Relaxed structures from a DFT study of the gas-phase ligand exchange Al(N(CH3)2)3 + Al(CH3)3 → Al(N(CH3)2)2(CH3) + Al(N(CH3)2)(CH3)2

They can include metastable forms and fragments. Learned potentials proposed many of the starting structures.

A free molecule (1 Al, 5 C, 15 H and 2 N atoms, singlet), relaxed in ωB97X-D3(BJ):
23
pbc="F F F"
Al -0.121 -0.289 0.534
C -0.439 -1.151 2.256
H -1.095 -0.543 2.901
H -0.893 -2.15 2.161
H 0.511 -1.281 2.805
C 0.37 2.316 -0.614
H 1.377 2.634 -0.951
H -0.19 3.237 -0.356
H -0.141 1.852 -1.47
N 0.429 1.406 0.511
C 0.976 2.038 1.697
H 0.98 1.339 2.548
H 2.019 2.378 1.541
H 0.385 2.926 1.999
C -1.163 -2.373 -1.087
H -2.008 -2.242 -1.791
H -0.576 -3.244 -1.441
H -1.588 -2.637 -0.106
N -0.346 -1.177 -0.995
C 0.25 -0.828 -2.269
H 0.826 -1.677 -2.687
H 0.946 0.016 -2.161
H -0.51 -0.548 -3.026

The products' complex (2 Al, 9 C, 27 H and 3 N atoms, singlet), relaxed in ωB97X-D3(BJ):
41
pbc="F F F"
Al 0.748 0.277 0.576
C -1.263 1.894 -0.733
H -2.329 2.121 -0.906
H -0.744 2.83 -0.461
H -0.844 1.541 -1.684
N -1.106 0.875 0.315
C -1.753 1.341 1.551
H -1.659 0.586 2.34
H -2.827 1.533 1.385
H -1.291 2.277 1.912
C 2.116 1.873 -1.49
H 2.126 2.983 -1.497
H 3.045 1.543 -1.999
H 1.274 1.557 -2.122
N 2.014 1.341 -0.151
C 3.138 1.776 0.657
H 3.188 2.882 0.736
H 4.108 1.442 0.232
H 3.071 1.375 1.679
C 0.758 -2.581 0.177
H 0.401 -2.634 1.213
H 1.86 -2.645 0.189
H 0.371 -3.462 -0.365
N 0.307 -1.335 -0.459
C 0.778 -1.299 -1.851
H 0.395 -0.408 -2.367
H 1.88 -1.271 -1.899
H 0.423 -2.182 -2.41
Al -1.603 -0.929 -0.274
C 1.036 -0.199 2.459
H 0.241 -0.846 2.867
H 1.988 -0.739 2.601
H 1.079 0.696 3.104
C -2.543 -0.926 -2
H -2.067 -0.335 -2.8
H -3.57 -0.534 -1.881
H -2.649 -1.956 -2.384
C -2.388 -1.949 1.21
H -1.811 -1.911 2.148
H -2.494 -3.015 0.941
H -3.404 -1.585 1.443

An intermediate (2 Al, 9 C, 27 H and 3 N atoms, singlet), relaxed in ωB97X-D3(BJ):
41
pbc="F F F"
Al 0.241 -0.388 0.508
C -2.278 -1.249 1.708
H -2.355 -1.893 2.609
H -3.204 -0.636 1.674
H -2.301 -1.911 0.828
N -1.088 -0.434 1.719
C -1.056 0.466 2.851
H -1.918 1.166 2.858
H -0.139 1.08 2.843
H -1.073 -0.075 3.82
C 2.232 -0.981 2.454
H 2.945 -0.233 2.86
H 1.323 -0.949 3.072
H 2.696 -1.978 2.602
N 1.914 -0.739 1.062
C 3.074 -0.872 0.212
H 2.8 -0.816 -0.854
H 3.579 -1.849 0.36
H 3.836 -0.086 0.397
C -0.811 2.267 0.007
H -1.047 3.038 -0.747
H -1.747 1.81 0.348
H -0.336 2.768 0.868
N 0.076 1.238 -0.556
C 1.353 1.841 -0.966
H 1.188 2.662 -1.685
H 1.899 2.24 -0.095
H 1.994 1.096 -1.453
Al -0.739 0.116 -1.914
C 0.238 0.142 -3.613
H 1.301 -0.139 -3.514
H -0.214 -0.561 -4.334
H 0.21 1.139 -4.086
C -0.145 -1.762 -1.043
H -0.351 -2.436 -0.191
H 0.825 -2.072 -1.458
H -0.917 -2.082 -1.769
C -2.692 0.248 -1.849
H -3.048 1.248 -2.153
H -3.166 -0.477 -2.535
H -3.096 0.052 -0.842
